Relaxed structures from a DFT study of W on Cu's site at the 1/2⟨110⟩ edge dislocation in Cu (Fm-3m)

They can include metastable forms and reference structures, such as a clean host or a free molecule. Learned potentials proposed many of the starting structures, and made any amorphous part.

The defect in the dipole's cell (Cu743W), relaxed in PBEsol with the first 504 atoms held:
744
Lattice="39.2928 0 0 0.0652 24.6673 2.1821 0 0 8.7284" pbc="T T T"
Cu 5.089 1.185 0.643
Cu 7.713 1.241 0.63
Cu 12.999 1.242 0.629
Cu 15.63 1.194 0.639
Cu 10.354 1.254 0.627
Cu 18.799 7.198 0.646
Cu 36.534 0.855 0.705
Cu 39.145 0.963 0.687
Cu 2.47 1.083 0.664
Cu 4.413 7.314 0.707
Cu 16.393 7.328 0.745
Cu 6.801 7.376 0.841
Cu 14.007 7.36 0.882
Cu 9.194 7.347 0.952
Cu 11.606 7.337 0.968
Cu 11.69 3.262 1.247
Cu 1.09 3.043 1.344
Cu 3.714 3.163 1.313
Cu 6.355 3.248 1.277
Cu 14.358 3.248 1.267
Cu 17.007 3.177 1.303
Cu 9.016 3.266 1.251
Cu 25.071 9.005 1.345
Cu 27.552 8.967 1.328
Cu 30.038 8.955 1.322
Cu 32.524 8.962 1.328
Cu 35.009 8.998 1.342
Cu 35.184 2.846 1.381
Cu 37.776 2.931 1.367
Cu 22.6 9.085 1.366
Cu 37.483 9.075 1.36
Cu 0.648 9.191 1.385
Cu 20.147 9.207 1.397
Cu 3.089 9.328 1.43
Cu 17.708 9.346 1.448
Cu 34.923 15.206 1.37
Cu 37.361 15.303 1.44
Cu 5.526 9.432 1.498
Cu 15.269 9.433 1.52
Cu 0.508 15.44 1.487
Cu 2.964 15.559 1.514
Cu 5.437 15.64 1.531
Cu 15.375 15.643 1.532
Cu 7.921 15.679 1.546
Cu 12.893 15.679 1.548
Cu 10.399 9.442 1.607
Cu 12.832 9.444 1.587
Cu 7.966 9.455 1.571
Cu 10.407 15.689 1.554
Cu 10.356 5.27 1.825
Cu 13.034 5.269 1.841
Cu 4.961 5.233 1.935
Cu 15.742 5.24 1.909
Cu 7.671 5.276 1.856
Cu 38.989 5.01 2.039
Cu 2.3 5.124 2.001
Cu 18.425 5.138 1.986
Cu 33.853 4.858 2.071
Cu 36.414 4.918 2.061
Cu 28.811 11.034 2.053
Cu 31.277 11.031 2.054
Cu 33.744 11.046 2.075
Cu 23.883 11.112 2.106
Cu 26.346 11.054 2.075
Cu 36.209 11.102 2.103
Cu 21.429 11.22 2.137
Cu 38.665 11.208 2.132
Cu 1.818 11.341 2.164
Cu 18.982 11.357 2.171
Cu 4.266 11.46 2.203
Cu 6.72 11.522 2.248
Cu 16.533 11.468 2.212
Cu 36.041 17.319 2.158
Cu 38.456 17.451 2.243
Cu 37.963 23.549 2.213
Cu 1.288 23.669 2.191
Cu 3.9 23.779 2.171
Cu 6.506 23.856 2.16
Cu 9.114 23.892 2.158
Cu 11.727 23.894 2.159
Cu 14.338 23.862 2.16
Cu 9.175 11.532 2.286
Cu 11.625 11.528 2.291
Cu 14.078 11.518 2.26
Cu 1.626 17.575 2.27
Cu 4.123 17.67 2.273
Cu 6.636 17.729 2.274
Cu 14.188 17.732 2.275
Cu 9.154 17.755 2.276
Cu 11.671 17.755 2.277
Cu 3.779 1.138 2.835
Cu 6.399 1.22 2.817
Cu 14.316 1.224 2.814
Cu 16.941 1.15 2.831
Cu 9.031 1.251 2.81
Cu 11.678 1.251 2.809
Cu 24.998 6.94 2.784
Cu 27.512 6.899 2.781
Cu 30.03 6.886 2.78
Cu 32.547 6.896 2.782
Cu 35.064 6.934 2.784
Cu 22.495 7.017 2.787
Cu 37.572 7.008 2.784
Cu 0.765 7.115 2.794
Cu 20.02 7.13 2.805
Cu 3.209 7.248 2.841
Cu 32.5 13.112 2.784
Cu 34.956 13.138 2.828
Cu 35.231 0.814 2.894
Cu 37.838 0.906 2.879
Cu 1.16 1.023 2.858
Cu 17.591 7.269 2.869
Cu 37.408 13.226 2.871
Cu 0.561 13.357 2.907
Cu 3.01 13.484 2.937
Cu 17.794 13.494 2.938
Cu 5.608 7.36 2.953
Cu 15.2 7.36 2.996
Cu 5.47 13.57 2.965
Cu 7.936 13.607 2.993
Cu 10.403 13.612 3.007
Cu 12.869 13.604 2.997
Cu 15.334 13.572 2.97
Cu 0.148 19.567 3.039
Cu 2.738 19.674 3.008
Cu 5.306 19.753 2.991
Cu 7.864 19.8 2.985
Cu 10.417 19.815 2.985
Cu 12.971 19.803 2.987
Cu 15.529 19.76 2.993
Cu 12.81 7.347 3.118
Cu 7.995 7.365 3.088
Cu 36.807 19.45 3.092
Cu 10.399 7.336 3.155
Cu 7.683 3.263 3.444
Cu 10.353 3.264 3.428
Cu 13.026 3.259 3.437
Cu 39.077 2.984 3.539
Cu 2.4 3.104 3.512
Cu 5.032 3.214 3.477
Cu 15.685 3.222 3.467
Cu 23.833 9.04 3.537
Cu 26.311 8.982 3.518
Cu 28.795 8.958 3.506
Cu 31.281 8.956 3.506
Cu 33.767 8.975 3.517
Cu 36.248 9.031 3.533
Cu 36.479 2.884 3.558
Cu 21.371 9.142 3.562
Cu 38.715 9.129 3.553
Cu 1.87 9.259 3.587
Cu 18.926 9.278 3.602
Cu 4.307 9.389 3.643
Cu 36.143 15.245 3.589
Cu 38.58 15.371 3.648
Cu 14.05 9.445 3.74
Cu 16.489 9.4 3.664
Cu 6.747 9.452 3.719
Cu 1.733 15.503 3.684
Cu 4.199 15.605 3.705
Cu 16.613 15.611 3.704
Cu 6.678 15.664 3.721
Cu 9.164 15.687 3.733
Cu 11.65 15.686 3.735
Cu 14.135 15.665 3.723
Cu 38.032 21.527 3.731
Cu 1.356 21.648 3.703
Cu 3.956 21.751 3.683
Cu 6.545 21.821 3.673
Cu 14.296 21.827 3.674
Cu 9.128 21.856 3.671
Cu 11.711 21.858 3.672
Cu 9.183 9.448 3.778
Cu 11.615 9.441 3.786
Cu 9.018 5.274 4.016
Cu 11.693 5.269 4.009
Cu 17.093 5.196 4.133
Cu 6.315 5.265 4.074
Cu 14.385 5.262 4.051
Cu 35.132 4.884 4.25
Cu 37.699 4.961 4.234
Cu 0.993 5.065 4.204
Cu 19.741 5.077 4.194
Cu 3.622 5.183 4.154
Cu 27.579 11.041 4.244
Cu 30.044 11.031 4.232
Cu 32.511 11.035 4.245
Cu 32.575 4.841 4.255
Cu 25.114 11.077 4.273
Cu 34.978 11.068 4.271
Cu 37.438 11.149 4.3
Cu 22.654 11.16 4.304
Cu 0.595 11.273 4.329
Cu 20.205 11.288 4.336
Cu 5.203 23.822 4.347
Cu 15.642 23.831 4.346
Cu 7.809 23.879 4.34
Cu 10.42 23.897 4.341
Cu 13.033 23.882 4.341
Cu 3.041 11.406 4.365
Cu 17.758 11.419 4.373
Cu 5.492 11.499 4.407
Cu 15.305 11.501 4.418
Cu 37.243 17.382 4.391
Cu 0.389 17.517 4.444
Cu 36.653 23.495 4.406
Cu 39.272 23.609 4.384
Cu 2.595 23.727 4.363
Cu 7.948 11.531 4.452
Cu 10.4 11.53 4.475
Cu 12.851 11.526 4.461
Cu 2.872 17.626 4.455
Cu 5.379 17.704 4.455
Cu 7.895 17.745 4.457
Cu 12.93 17.747 4.459
Cu 15.445 17.709 4.456
Cu 10.413 17.758 4.459
Cu 2.47 1.083 5.029
Cu 5.089 1.185 5.007
Cu 7.713 1.241 4.994
Cu 12.999 1.242 4.993
Cu 15.63 1.194 5.003
Cu 10.354 1.254 4.991
Cu 26.254 6.915 4.964
Cu 28.771 6.889 4.962
Cu 31.288 6.888 4.963
Cu 33.806 6.911 4.966
Cu 23.744 6.974 4.967
Cu 36.32 6.966 4.966
Cu 21.253 7.069 4.975
Cu 38.819 7.058 4.969
Cu 1.993 7.179 4.992
Cu 18.799 7.198 5.011
Cu 33.728 13.119 4.987
Cu 36.183 13.174 5.033
Cu 36.534 0.855 5.07
Cu 39.145 0.963 5.051
Cu 4.413 7.314 5.071
Cu 16.393 7.328 5.109
Cu 38.631 13.289 5.072
Cu 1.784 13.423 5.105
Cu 19.02 13.436 5.105
Cu 4.239 13.533 5.133
Cu 16.565 13.54 5.136
Cu 6.801 7.376 5.206
Cu 14.007 7.36 5.246
Cu 6.703 13.594 5.162
Cu 9.17 13.612 5.185
Cu 11.636 13.61 5.187
Cu 14.101 13.593 5.167
Cu 38.132 19.508 5.243
Cu 1.447 19.623 5.204
Cu 4.023 19.717 5.18
Cu 6.586 19.781 5.169
Cu 9.141 19.811 5.166
Cu 11.694 19.812 5.167
Cu 14.249 19.785 5.171
Cu 9.194 7.347 5.316
Cu 11.606 7.337 5.332
Cu 6.355 3.248 5.641
Cu 14.358 3.248 5.632
Cu 9.016 3.266 5.615
Cu 11.69 3.262 5.612
Cu 35.184 2.846 5.746
Cu 37.776 2.931 5.731
Cu 1.09 3.043 5.708
Cu 3.714 3.163 5.677
Cu 17.007 3.177 5.668
Cu 25.071 9.005 5.709
Cu 27.552 8.967 5.693
Cu 30.038 8.955 5.686
Cu 32.524 8.962 5.692
Cu 35.009 8.998 5.707
Cu 22.6 9.085 5.73
Cu 37.483 9.075 5.724
Cu 34.923 15.206 5.734
Cu 0.648 9.191 5.75
Cu 20.147 9.207 5.761
Cu 3.089 9.328 5.794
Cu 17.708 9.346 5.812
Cu 37.361 15.303 5.804
Cu 5.526 9.432 5.862
Cu 15.269 9.433 5.884
Cu 7.966 9.455 5.936
Cu 0.508 15.44 5.851
Cu 2.964 15.559 5.878
Cu 5.437 15.64 5.896
Cu 15.375 15.643 5.896
Cu 7.921 15.679 5.91
Cu 10.407 15.689 5.918
Cu 12.893 15.679 5.912
Cu 36.717 21.469 5.93
Cu 39.343 21.589 5.898
Cu 2.658 21.703 5.874
Cu 5.251 21.791 5.859
Cu 7.837 21.843 5.854
Cu 13.003 21.847 5.855
Cu 15.589 21.798 5.86
Cu 10.42 21.861 5.854
Cu 10.399 9.442 5.971
Cu 12.832 9.444 5.951
Cu 7.671 5.276 6.22
Cu 10.356 5.27 6.189
Cu 13.034 5.268 6.205
Cu 18.425 5.138 6.35
Cu 4.961 5.233 6.299
Cu 15.742 5.24 6.273
Cu 33.853 4.858 6.435
Cu 36.414 4.918 6.425
Cu 38.989 5.01 6.403
Cu 2.3 5.124 6.365
Cu 28.811 11.034 6.417
Cu 31.277 11.031 6.418
Cu 33.744 11.046 6.439
Cu 26.346 11.054 6.439
Cu 23.883 11.112 6.471
Cu 36.209 11.102 6.468
Cu 21.429 11.22 6.501
Cu 38.665 11.208 6.496
Cu 1.818 11.341 6.528
Cu 18.982 11.357 6.535
Cu 36.041 17.319 6.522
Cu 3.9 23.779 6.536
Cu 6.506 23.856 6.524
Cu 9.114 23.892 6.523
Cu 11.727 23.894 6.523
Cu 14.338 23.862 6.525
Cu 4.266 11.46 6.567
Cu 6.72 11.522 6.612
Cu 9.175 11.532 6.65
Cu 14.078 11.518 6.624
Cu 16.533 11.468 6.577
Cu 38.456 17.451 6.607
Cu 1.626 17.575 6.634
Cu 4.123 17.67 6.637
Cu 6.636 17.729 6.638
Cu 14.188 17.732 6.639
Cu 9.154 17.755 6.641
Cu 11.671 17.755 6.642
Cu 37.963 23.549 6.577
Cu 1.288 23.669 6.555
Cu 11.625 11.528 6.655
Cu 24.998 6.94 7.148
Cu 27.512 6.899 7.145
Cu 30.03 6.886 7.144
Cu 32.547 6.896 7.146
Cu 35.064 6.934 7.148
Cu 37.572 7.008 7.148
Cu 32.5 13.112 7.148
Cu 37.838 0.906 7.243
Cu 1.16 1.023 7.222
Cu 3.779 1.138 7.199
Cu 6.399 1.22 7.181
Cu 14.316 1.224 7.178
Cu 16.941 1.15 7.195
Cu 9.031 1.251 7.173
Cu 11.678 1.251 7.173
Cu 22.495 7.017 7.151
Cu 0.765 7.115 7.157
Cu 20.02 7.13 7.168
Cu 3.209 7.248 7.204
Cu 17.591 7.269 7.233
Cu 34.956 13.138 7.192
Cu 37.408 13.226 7.235
Cu 35.231 0.814 7.258
Cu 5.608 7.36 7.316
Cu 0.561 13.357 7.271
Cu 3.01 13.484 7.302
Cu 17.794 13.494 7.303
Cu 5.47 13.57 7.33
Cu 15.334 13.572 7.334
Cu 7.864 19.8 7.349
Cu 10.417 19.815 7.349
Cu 15.2 7.36 7.36
Cu 7.936 13.607 7.357
Cu 10.403 13.612 7.371
Cu 12.869 13.604 7.362
Cu 0.148 19.567 7.403
Cu 2.738 19.674 7.372
Cu 5.306 19.753 7.355
Cu 12.971 19.803 7.351
Cu 15.529 19.76 7.357
Cu 10.399 7.336 7.519
Cu 12.809 7.347 7.482
Cu 7.995 7.365 7.452
Cu 36.807 19.45 7.456
Cu 5.032 3.214 7.841
Cu 15.685 3.222 7.83
Cu 7.683 3.263 7.808
Cu 10.353 3.264 7.792
Cu 13.026 3.259 7.801
Cu 36.479 2.884 7.921
Cu 39.077 2.984 7.902
Cu 2.4 3.104 7.875
Cu 23.833 9.04 7.901
Cu 26.311 8.982 7.882
Cu 28.795 8.958 7.869
Cu 31.281 8.956 7.869
Cu 33.767 8.975 7.881
Cu 36.248 9.031 7.896
Cu 21.371 9.142 7.926
Cu 38.715 9.129 7.917
Cu 1.87 9.259 7.951
Cu 18.926 9.278 7.965
Cu 4.307 9.389 8.007
Cu 16.489 9.4 8.028
Cu 36.143 15.245 7.954
Cu 38.58 15.371 8.013
Cu 1.733 15.503 8.049
Cu 3.956 21.751 8.048
Cu 6.545 21.821 8.037
Cu 14.296 21.827 8.038
Cu 9.128 21.856 8.036
Cu 11.711 21.858 8.036
Cu 9.183 9.448 8.142
Cu 14.05 9.445 8.104
Cu 6.747 9.452 8.083
Cu 4.199 15.605 8.07
Cu 16.613 15.611 8.069
Cu 6.678 15.664 8.086
Cu 9.164 15.687 8.098
Cu 11.65 15.686 8.099
Cu 14.135 15.665 8.088
Cu 38.032 21.527 8.095
Cu 1.356 21.648 8.067
Cu 11.615 9.441 8.15
Cu 6.315 5.265 8.438
Cu 9.018 5.274 8.38
Cu 11.693 5.269 8.373
Cu 14.385 5.262 8.414
Cu 3.622 5.183 8.518
Cu 17.093 5.196 8.497
Cu 32.575 4.841 8.619
Cu 35.132 4.884 8.613
Cu 37.699 4.961 8.597
Cu 0.993 5.065 8.568
Cu 19.741 5.077 8.558
Cu 27.579 11.041 8.608
Cu 30.044 11.031 8.596
Cu 32.511 11.035 8.608
Cu 25.114 11.077 8.637
Cu 34.978 11.068 8.635
Cu 37.438 11.149 8.663
Cu 22.654 11.16 8.668
Cu 0.595 11.273 8.693
Cu 20.205 11.288 8.699
Cu 3.041 11.406 8.729
Cu 17.758 11.419 8.737
Cu 39.272 23.609 8.749
Cu 2.595 23.727 8.727
Cu 5.203 23.822 8.711
Cu 15.642 23.831 8.711
Cu 7.809 23.879 8.705
Cu 10.42 23.897 8.706
Cu 13.033 23.882 8.706
Cu 5.492 11.499 8.771
Cu 7.948 11.531 8.816
Cu 10.4 11.53 8.839
Cu 12.851 11.526 8.825
Cu 15.305 11.501 8.782
Cu 37.243 17.382 8.756
Cu 0.389 17.517 8.809
Cu 2.872 17.626 8.82
Cu 5.379 17.704 8.82
Cu 7.895 17.745 8.822
Cu 12.93 17.747 8.823
Cu 15.445 17.709 8.821
Cu 10.413 17.758 8.824
Cu 36.653 23.495 8.771
Cu 26.254 6.915 9.328
Cu 28.771 6.889 9.326
Cu 31.288 6.888 9.327
Cu 33.806 6.911 9.329
Cu 23.744 6.974 9.331
Cu 36.32 6.966 9.33
Cu 21.253 7.069 9.338
Cu 38.819 7.058 9.332
Cu 1.993 7.179 9.356
Cu 33.728 13.119 9.352
Cu 36.183 13.174 9.398
Cu 38.631 13.289 9.437
Cu 1.784 13.423 9.47
Cu 19.02 13.436 9.47
Cu 4.239 13.533 9.498
Cu 16.565 13.54 9.501
Cu 6.703 13.594 9.527
Cu 9.17 13.612 9.549
Cu 14.101 13.593 9.532
Cu 4.023 19.717 9.545
Cu 6.586 19.781 9.534
Cu 9.141 19.811 9.531
Cu 11.694 19.812 9.532
Cu 14.249 19.785 9.536
Cu 11.636 13.61 9.552
Cu 38.132 19.508 9.608
Cu 1.447 19.623 9.568
Cu 2.658 21.703 10.239
Cu 5.251 21.791 10.224
Cu 7.837 21.843 10.218
Cu 13.003 21.847 10.22
Cu 15.589 21.798 10.224
Cu 10.42 21.861 10.219
Cu 36.717 21.469 10.295
Cu 39.343 21.589 10.263
Cu 26.096 0.8 0.707
Cu 28.725 0.772 0.718
Cu 31.325 0.753 0.717
Cu 33.929 0.783 0.716
Cu 23.469 0.885 0.705
Cu 20.867 0.978 0.683
Cu 18.25 1.097 0.66
Cu 19.636 3.058 1.338
Cu 27.433 2.803 1.381
Cu 30.025 2.795 1.387
Cu 32.601 2.798 1.387
Cu 24.846 2.855 1.375
Cu 22.241 2.953 1.364
Cu 25.181 15.206 1.365
Cu 22.741 15.305 1.436
Cu 20.303 15.451 1.483
Cu 17.848 15.568 1.511
Cu 28.853 17.292 1.911
Cu 31.26 17.295 1.921
Cu 21.04 5.025 2.033
Cu 26.451 17.269 2.007
Cu 33.654 17.267 2.023
Cu 28.744 4.834 2.07
Cu 31.301 4.836 2.075
Cu 23.626 4.926 2.054
Cu 26.189 4.867 2.064
Cu 24.063 17.306 2.155
Cu 21.654 17.459 2.237
Cu 30.088 23.394 2.247
Cu 32.724 23.402 2.247
Cu 24.777 23.492 2.243
Cu 35.347 23.452 2.234
Cu 22.17 23.565 2.212
Cu 19.556 23.684 2.19
Cu 16.944 23.791 2.17
Cu 19.193 17.585 2.267
Cu 16.698 17.677 2.272
Cu 27.459 23.437 2.255
Cu 25.143 13.144 2.828
Cu 27.597 13.118 2.783
Cu 30.048 13.113 2.764
Cu 30.019 0.75 2.897
Cu 24.79 0.82 2.883
Cu 27.402 0.764 2.889
Cu 32.628 0.763 2.901
Cu 22.175 0.919 2.875
Cu 19.559 1.038 2.856
Cu 22.69 13.234 2.871
Cu 20.243 13.368 2.907
Cu 20.687 19.578 3.039
Cu 18.097 19.684 3.008
Cu 23.327 19.45 3.101
Cu 26.045 19.359 3.195
Cu 28.753 19.367 3.238
Cu 31.418 19.368 3.225
Cu 34.112 19.375 3.17
Cu 20.945 2.996 3.535
Cu 18.322 3.121 3.504
Cu 26.4 15.198 3.509
Cu 28.835 15.201 3.457
Cu 31.266 15.196 3.459
Cu 33.704 15.188 3.514
Cu 26.14 2.828 3.554
Cu 28.725 2.789 3.564
Cu 31.309 2.786 3.568
Cu 33.893 2.818 3.567
Cu 23.549 2.894 3.551
Cu 23.959 15.245 3.588
Cu 21.522 15.378 3.643
Cu 19.078 15.514 3.681
Cu 22.091 21.538 3.723
Cu 19.48 21.66 3.705
Cu 16.884 21.761 3.683
Cu 24.724 21.426 3.801
Cu 27.423 21.384 3.828
Cu 30.096 21.381 3.802
Cu 32.754 21.379 3.801
Cu 35.401 21.422 3.765
Cu 27.641 17.293 4.134
Cu 30.052 17.306 4.084
Cu 32.459 17.279 4.143
Cu 24.909 4.889 4.244
Cu 22.337 4.971 4.227
Cu 27.467 4.844 4.251
Cu 30.022 4.83 4.254
Cu 25.251 17.271 4.271
Cu 34.846 17.278 4.275
Cu 22.86 17.385 4.385
Cu 20.427 17.527 4.439
Cu 26.115 23.425 4.412
Cu 28.77 23.399 4.431
Cu 31.408 23.394 4.433
Cu 34.037 23.42 4.424
Cu 23.476 23.509 4.408
Cu 20.863 23.623 4.384
Cu 18.249 23.74 4.361
Cu 17.948 17.635 4.452
Cu 20.871 0.975 5.048
Cu 18.25 1.097 5.025
Cu 26.37 13.128 4.984
Cu 28.824 13.115 4.951
Cu 31.274 13.112 4.952
Cu 23.915 13.18 5.033
Cu 26.096 0.795 5.058
Cu 28.706 0.752 5.075
Cu 31.321 0.75 5.082
Cu 33.93 0.783 5.081
Cu 23.487 0.865 5.062
Cu 21.467 13.3 5.073
Cu 21.995 19.516 5.241
Cu 19.384 19.634 5.202
Cu 16.809 19.726 5.181
Cu 24.684 19.406 5.338
Cu 35.468 19.403 5.311
Cu 27.404 19.377 5.413
Cu 30.083 19.371 5.413
Cu 32.764 19.365 5.386
Cu 30.051 15.202 5.632
Cu 27.432 2.8 5.743
Cu 30.017 2.784 5.748
Cu 22.25 2.942 5.725
Cu 24.847 2.852 5.737
Cu 19.637 3.057 5.702
Cu 25.179 15.206 5.733
Cu 27.618 15.195 5.66
Cu 32.484 15.188 5.662
Cu 32.599 2.797 5.75
Cu 22.741 15.31 5.801
Cu 20.303 15.451 5.847
Cu 17.847 15.567 5.875
Cu 23.392 21.476 5.932
Cu 20.787 21.6 5.895
Cu 18.179 21.714 5.874
Cu 26.072 21.397 5.969
Cu 28.775 21.382 5.988
Cu 31.421 21.378 5.989
Cu 34.081 21.392 5.965
Cu 28.847 17.303 6.273
Cu 31.26 17.295 6.283
Cu 28.744 4.832 6.434
Cu 31.298 4.832 6.437
Cu 23.626 4.925 6.418
Cu 26.189 4.864 6.429
Cu 21.043 5.021 6.395
Cu 26.446 17.289 6.369
Cu 33.654 17.267 6.387
Cu 24.061 17.321 6.514
Cu 16.945 23.79 6.535
Cu 21.65 17.46 6.603
Cu 19.191 17.585 6.63
Cu 16.698 17.676 6.637
Cu 27.438 23.404 6.594
Cu 30.085 23.392 6.614
Cu 32.725 23.402 6.611
Cu 24.798 23.457 6.584
Cu 35.346 23.452 6.599
Cu 22.175 23.561 6.577
Cu 19.555 23.683 6.554
Cu 27.597 13.114 7.147
Cu 30.05 13.109 7.127
Cu 24.79 0.828 7.248
Cu 22.18 0.918 7.239
Cu 19.56 1.038 7.217
Cu 25.142 13.141 7.193
Cu 22.69 13.234 7.235
Cu 30.015 0.748 7.261
Cu 27.403 0.773 7.254
Cu 32.627 0.763 7.263
Cu 20.244 13.369 7.271
Cu 23.305 19.453 7.448
Cu 20.679 19.577 7.4
Cu 18.093 19.683 7.372
Cu 34.116 19.374 7.535
Cu 26.048 19.379 7.573
Cu 28.76 19.366 7.593
Cu 31.423 19.367 7.586
Cu 28.84 15.189 7.817
Cu 31.268 15.195 7.823
Cu 26.14 2.829 7.923
Cu 28.725 2.79 7.929
Cu 31.308 2.787 7.931
Cu 33.892 2.818 7.931
Cu 23.55 2.895 7.915
Cu 20.945 2.997 7.897
Cu 18.323 3.12 7.868
Cu 23.959 15.246 7.948
Cu 26.401 15.193 7.867
Cu 33.704 15.188 7.878
Cu 21.522 15.378 8.008
Cu 19.077 15.514 8.045
Cu 16.883 21.761 8.048
Cu 24.722 21.422 8.101
Cu 27.429 21.381 8.128
Cu 35.401 21.422 8.131
Cu 22.086 21.537 8.101
Cu 19.48 21.66 8.063
Cu 30.096 21.378 8.182
Cu 32.754 21.379 8.158
Cu 30.054 17.304 8.449
Cu 27.651 17.267 8.483
Cu 32.461 17.278 8.508
Cu 27.468 4.845 8.616
Cu 30.021 4.83 8.617
Cu 24.908 4.891 8.608
Cu 22.338 4.97 8.59
Cu 25.261 17.265 8.622
Cu 34.847 17.277 8.639
Cu 20.867 23.621 8.747
Cu 18.252 23.739 8.727
Cu 22.865 17.384 8.75
Cu 20.428 17.526 8.803
Cu 17.949 17.636 8.817
Cu 26.117 23.442 8.765
Cu 28.762 23.397 8.787
Cu 31.404 23.392 8.795
Cu 34.034 23.42 8.79
Cu 23.485 23.507 8.763
Cu 26.371 13.125 9.348
Cu 28.823 13.114 9.315
Cu 31.276 13.107 9.316
Cu 23.915 13.181 9.396
Cu 21.466 13.298 9.437
Cu 16.809 19.726 9.546
Cu 21.983 19.516 9.607
Cu 19.384 19.634 9.567
Cu 24.619 19.374 9.662
Cu 32.764 19.365 9.75
Cu 35.469 19.402 9.676
Cu 27.445 19.33 9.759
Cu 30.094 19.37 9.78
Cu 27.619 15.193 10.021
Cu 30.054 15.192 9.996
Cu 32.484 15.189 10.027
Cu 18.178 21.715 10.237
W 26.071 21.386 10.326
Cu 34.081 21.392 10.329
Cu 23.41 21.479 10.295
Cu 20.775 21.601 10.263
Cu 28.747 21.381 10.355
Cu 31.432 21.378 10.353
